Relaxed surfaces of ErLi3Cl6 (P321)

Miller indices refer to the conventional cell with roughly a = 11.1 Å, c = 6.0 Å. A slab's termination, or an adsorbate's site, needn't be the most stable one. Unless it was free, the lattice is the bulk crystal's, which may come from another functional.

A (10-10) slab (18 Cl, 3 Er and 9 Li atoms), relaxed in r2SCAN+rVV10:
30
Lattice="5.9821 0 0 0 10.9605 0 0 0 23.8918" pbc="T T F"
Cl 2.003 1.789 7.455
Cl 1.691 9.04 7.706
Cl 1.765 5.658 7.786
Li 2.633 3.748 8.69
Li 0.278 7.178 8.704
Er 2.864 10.924 8.923
Li 3.014 7.217 8.976
Cl 4.621 9.09 9.552
Cl 4.63 5.549 9.724
Cl 4.414 1.813 9.931
Cl 1.469 3.587 10.914
Cl 1.46 7.395 10.947
Cl 1.449 0.026 11.013
Li 0 1.844 11.946
Li 2.991 1.992 11.946
Er 0 5.48 11.946
Li 0 9.136 11.946
Cl 4.533 0.026 12.879
Cl 4.522 7.395 12.944
Cl 4.513 3.587 12.978
Cl 1.568 1.813 13.961
Cl 1.352 5.549 14.168
Cl 1.361 9.09 14.34
Li 2.968 7.217 14.915
Er 3.118 10.924 14.969
Li 3.349 3.748 15.202
Li 5.704 7.178 15.188
Cl 4.218 5.658 16.106
Cl 4.291 9.04 16.186
Cl 3.979 1.789 16.436

A (10-10) slab with CO added as an adsorbate (1 C, 18 Cl, 3 Er, 9 Li and 1 O atoms), relaxed in r2SCAN+rVV10 with the first 17 atoms held:
32
Lattice="5.9821 0 0 0 10.9605 0 0 0 23.8918" pbc="T T F"
Cl 2.003 1.789 6.205
Cl 1.765 5.658 6.536
Cl 1.691 9.04 6.456
Li 2.633 3.748 7.44
Li 0.278 7.178 7.454
Li 3.014 7.217 7.726
Er 2.864 10.924 7.673
Cl 4.621 9.09 8.302
Cl 4.63 5.549 8.474
Cl 4.414 1.813 8.681
Cl 1.469 3.587 9.664
Cl 1.46 7.395 9.697
Cl 1.449 0.026 9.763
Li 0 1.844 10.696
Li 2.991 1.992 10.696
Er 0 5.48 10.696
Li 0 9.136 10.696
Cl 4.522 0.038 11.643
Cl 4.504 3.6 11.715
Cl 4.531 7.402 11.701
Cl 1.564 1.854 12.733
Cl 1.352 5.536 12.922
Cl 1.402 9.066 13.053
Li 2.967 7.225 13.624
Er 3.084 0.002 13.772
Li 3.365 3.811 13.905
Li 5.717 7.211 13.914
Cl 4.216 5.711 14.869
Cl 4.335 9.102 14.969
Cl 4.13 1.868 15.11
C 1.459 0.127 15.813
O 0.843 0.229 16.744

A (10-10) slab with CO added as an adsorbate (1 C, 18 Cl, 3 Er, 9 Li and 1 O atoms), relaxed in r2SCAN+rVV10 with the first 17 atoms held:
32
Lattice="5.9821 0 0 0 10.9605 0 0 0 23.8918" pbc="T T F"
Cl 2.003 1.789 6.205
Cl 1.765 5.658 6.536
Cl 1.691 9.04 6.456
Li 2.633 3.748 7.44
Li 0.278 7.178 7.454
Li 3.014 7.217 7.726
Er 2.864 10.924 7.673
Cl 4.621 9.09 8.302
Cl 4.63 5.549 8.474
Cl 4.414 1.813 8.681
Cl 1.469 3.587 9.664
Cl 1.46 7.395 9.697
Cl 1.449 0.026 9.763
Li 0 1.844 10.696
Li 2.991 1.992 10.696
Er 0 5.48 10.696
Li 0 9.136 10.696
Cl 4.51 0.034 11.663
Cl 4.505 3.599 11.714
Cl 4.527 7.399 11.691
Cl 1.565 1.847 12.725
Cl 1.35 5.539 12.924
Cl 1.402 9.06 13.031
Li 2.971 7.224 13.61
Er 3.075 0.001 13.776
Li 3.391 3.805 13.912
Li 5.718 7.217 13.903
Cl 4.221 5.715 14.861
Cl 4.335 9.097 14.953
Cl 4.158 1.856 15.088
O 1.41 0.062 15.665
C 0.676 0.103 16.528
